Relaxed structures from a DFT study of these cases:
- HfI4 adsorbed on a full inhibitor layer of butylphosphonic acid (bound by BuPO3H2 → PC4H10O3* + ½ H2; 5.4 per nm²) on bare W(110)
- the reaction [C4H10O3P]H* + HfI4 → [C4H10O3P]HfI3* + HI at a full inhibitor layer of butylphosphonic acid (bound by BuPO3H2 → PC4H10O3* + ½ H2; 5.4 per nm²) on bare W(110)
- the reaction HfI4 → HfI3* + I* at a full inhibitor layer of butylphosphonic acid (bound by BuPO3H2 → PC4H10O3* + ½ H2; 5.4 per nm²) on bare W(110)
- HfI4 adsorbed on a full inhibitor layer of butylphosphonic acid (bound by BuPO3H2 → PC4H10O3* + ½ H2; 5.4 per nm²), less one molecule per cell, on bare W(110)
- the reaction HfI4 → HfI3* + I* at a full inhibitor layer of butylphosphonic acid (bound by BuPO3H2 → PC4H10O3* + ½ H2; 5.4 per nm²), less one molecule per cell, on bare W(110)

They can include metastable forms and reference structures, such as a clean host or a free molecule. Learned potentials proposed many of the starting structures, and made any amorphous part.

A slab (C28H70HfI4O21P7W84), relaxed in r2SCAN+rVV10 with the first 42 atoms held:
215
Lattice="12.9382 0 0 -5.9863 11.47 0 0 0 32.5" pbc="T T F"
W 3.862 0.273 6
W 11.586 0.819 6
W 6.373 1.365 6
W 1.159 1.912 6
W 8.883 2.458 6
W 3.669 3.004 6
W -1.545 3.55 6
W 6.179 4.096 6
W 0.965 4.643 6
W 8.69 5.189 6
W 3.476 5.735 6
W -1.738 6.281 6
W 5.986 6.827 6
W 0.772 7.374 6
W 8.497 7.92 6
W 3.283 8.466 6
W -1.931 9.012 6
W 5.793 9.558 6
W 0.579 10.104 6
W -4.635 10.651 6
W 3.09 11.197 6
W 0 0 8.235
W 7.724 0.546 8.235
W 2.51 1.092 8.235
W 10.235 1.639 8.235
W 5.021 2.185 8.235
W -0.193 2.731 8.235
W 7.531 3.277 8.235
W 2.317 3.823 8.235
W 10.042 4.37 8.235
W 4.828 4.916 8.235
W -0.386 5.462 8.235
W 7.338 6.008 8.235
W 2.124 6.554 8.235
W -3.09 7.101 8.235
W 4.635 7.647 8.235
W -0.579 8.193 8.235
W 7.145 8.739 8.235
W 1.931 9.285 8.235
W -3.283 9.832 8.235
W 4.441 10.378 8.235
W -0.772 10.924 8.235
W -1.729 6.286 10.445
W -1.938 9.027 10.443
W 3.866 0.287 10.492
W 11.597 0.826 10.472
W 6.362 1.353 10.477
W 1.157 1.905 10.468
W 8.893 2.46 10.456
W 3.671 3.003 10.488
W -1.541 3.547 10.453
W 6.184 4.094 10.481
W 0.97 4.638 10.468
W 8.695 5.193 10.463
W 3.493 5.742 10.461
W 5.981 6.814 10.488
W 0.789 7.398 10.459
W 8.484 7.908 10.454
W 3.276 8.462 10.483
W 5.782 9.549 10.484
W 0.574 10.107 10.477
W -4.644 10.66 10.471
W 3.081 11.177 10.469
W 7.72 0.512 12.624
W 10.24 1.65 12.569
W 7.586 3.262 12.576
W 2.309 3.814 12.584
W 10.063 4.397 12.635
W -0.408 5.447 12.552
W -3.081 7.105 12.615
W -0.607 8.204 12.63
W -3.292 9.828 12.577
W 0.019 0.026 12.671
W 2.543 1.097 12.732
W 5.051 2.197 12.724
W -0.198 2.754 12.739
W 4.813 4.91 12.74
W 7.372 5.972 12.702
W 2.063 6.555 12.655
W 4.59 7.62 12.702
W 7.113 8.71 12.664
W 4.443 10.346 12.651
W -0.764 10.945 12.699
W 1.929 9.323 12.758
O 1.492 6.603 14.744
O -0.575 8.082 14.688
O -0.569 2.618 14.798
O 4.926 5.064 14.823
O 7.576 5.968 14.835
O -3.1 7.215 14.803
O 7.043 8.811 14.758
O -3.267 9.712 14.842
O 6.953 11.37 14.829
O 2.713 0.729 14.888
O 5.263 2.355 14.854
O 4.512 7.549 14.871
O 1.757 9.103 14.882
H -3.048 8.734 15.04
O -1.014 10.929 15.031
I 8.705 1.632 15.097
H 0.985 4.632 15.112
O 4.83 10.104 15.058
O 9.834 4.767 15.156
H 4.444 9.19 15.176
H 9.307 3.95 15.323
P 0.84 7.936 15.258
P 8.97 6.117 15.401
P 6.424 10.067 15.364
P -2.495 10.983 15.4
P 4.564 6.258 15.699
H 1.614 1.362 15.847
H 2.43 6.145 15.755
O 0.916 4.271 16.026
H 5.641 0.249 16.13
P 0.11 2.919 16.095
P 5.433 2.478 16.318
O 3.195 6.019 16.417
O 1.09 1.812 16.585
H 3.745 4.026 16.824
H 6.419 7.088 16.839
O 5.821 0.958 16.873
H 3.15 2.417 16.96
O 6.654 3.159 16.976
H -1.775 3.865 16.963
C 0.591 7.722 17.03
C 5.659 6.36 17.107
H 7.558 9.145 17.145
C 6.666 9.782 17.137
C 4.005 3.041 17.213
H 6.162 5.391 17.158
C 8.847 6.377 17.159
H 0.593 6.643 17.216
H -0.424 8.081 17.215
H -3.889 10.89 17.171
C -2.809 11.038 17.159
H 8.285 7.311 17.252
H 3.312 0.615 17.429
C -1.072 3.142 17.386
H 5.836 9.112 17.393
H 11.312 2.204 17.494
H -2.121 7.178 17.538
H 8.202 5.591 17.561
H 2.585 8.191 17.684
H 1.473 9.534 17.655
C 1.557 8.48 17.919
H -2.32 5.508 18.005
C -2.824 6.474 17.989
Hf 7.592 1.61 18.069
H 12.025 0.107 18.199
H -2.465 9.145 18.155
H -1.089 10.242 18.234
I 3.547 11.202 18.171
H -5.198 11.362 18.18
C -2.182 10.194 18.262
C 6.806 10.813 18.258
C 5.005 6.683 18.449
H 4.549 7.681 18.429
H 0.474 4.102 18.583
H 4.18 5.99 18.623
C 4.282 3.076 18.712
C -0.501 3.625 18.724
H 5.096 3.78 18.916
H 4.646 2.098 19.04
H -1.156 4.404 19.113
H 2.719 4.429 19.306
H 2.273 2.736 19.383
H 0.846 6.194 19.43
C -3.186 6.899 19.412
H 6.832 7.272 19.414
H -3.534 7.937 19.388
C 1.294 8.327 19.412
H 0.398 1.833 19.5
I 8.867 3.505 19.547
H -3.778 10.9 19.507
C 3.09 3.436 19.581
H 6.423 5.588 19.633
C 5.993 6.596 19.603
H 0.279 8.679 19.627
H 7.55 9.332 19.617
H 5.81 9.462 19.58
C 6.728 10.059 19.587
C -2.697 10.781 19.585
H 3.691 0.325 19.659
H 8.892 6.314 19.743
H 11.611 1.951 19.763
C -0.399 2.53 19.772
H 2.519 6.595 19.817
C 1.484 6.915 19.945
H 1.96 9.011 19.949
H -1.173 7.302 20.108
I 6.537 0.54 20.375
C -2.056 6.74 20.412
H -1.766 5.693 20.508
H 0.685 0.054 20.926
H 11.859 0.072 20.915
C 5.357 6.928 20.946
H 4.93 7.934 20.945
H -1.359 9.659 20.892
C -2.386 10.024 20.867
C 6.747 10.894 20.858
H 1.247 6.857 21.01
H -3.05 9.172 21.001
C 3.481 3.389 21.054
C -0.171 3.102 21.163
H 0.639 3.834 21.157
H 4.398 3.957 21.228
H 4.547 6.233 21.178
H 3.68 2.361 21.369
H -2.346 7.087 21.405
H -1.071 3.611 21.516
H 2.707 3.796 21.704
H 6.737 10.242 21.734
H -2.519 10.679 21.731
H 6.085 6.873 21.758
H 0.078 2.326 21.889
